Relaxed structures from a DFT study of the gas-phase silylation RhCl(PF3)2 + SiH2Cl2 → Rh(SiHCl2)(PF3)2 + HCl

They can include metastable forms and fragments. Learned potentials proposed many of the starting structures.

A free molecule (2 Cl, 6 F, 1 H, 2 P, 1 Rh and 1 Si atoms, singlet), relaxed in ωB97X-D3(BJ):
13
pbc="F F F"
Rh -0.651 -0.274 0.762
Cl 2.849 -0.325 1.104
Si 1.313 -0.597 -0.245
H 1.633 0.242 -1.415
Cl 1.465 -2.556 -0.87
F -1.882 -2.663 -1.28
P -1.613 -1.15 -1
F -3.078 -0.63 -1.198
F -1.041 -0.773 -2.402
F 0.968 2.502 0.506
P 0.113 1.645 1.49
F 0.954 1.902 2.781
F -1.031 2.678 1.767

An intermediate (3 Cl, 6 F, 2 H, 2 P, 1 Rh and 1 Si atoms, singlet), relaxed in ωB97X-D3(BJ):
15
pbc="F F F"
Rh -0.516 0.274 0.051
Cl -2.336 -0.195 1.421
F 1.242 2.828 1.176
P 0.284 1.688 1.601
F -0.77 2.525 2.36
F 1.067 1.087 2.789
F -0.88 -1.367 -2.781
P -1.53 -1.081 -1.4
F -2.932 -0.633 -1.867
F -1.822 -2.527 -0.95
Cl 1.473 -2.312 0.752
Si 1.492 -0.63 -0.426
H 1.745 -1.09 -1.802
H 0.353 0.961 -1.056
Cl 3.129 0.472 0.129

The reactants' complex (3 Cl, 6 F, 2 H, 2 P, 1 Rh and 1 Si atoms, singlet), relaxed in ωB97X-D3(BJ):
15
pbc="F F F"
Rh -0.257 -0.379 0.676
Cl 0.978 -0.192 2.619
F -1.331 2.258 2.36
P -0.701 1.796 1.025
F -1.62 2.57 0.032
F 0.544 2.711 0.975
F -1.515 -1.911 -1.874
P -1.408 -0.552 -1.143
F -1.089 0.374 -2.345
F -2.926 -0.234 -0.996
Cl 2.971 -2.415 0.69
Si 1.804 -0.982 -0.168
H 2.548 0.287 -0.106
H 0.332 -1.875 0.423
Cl 1.668 -1.456 -2.167
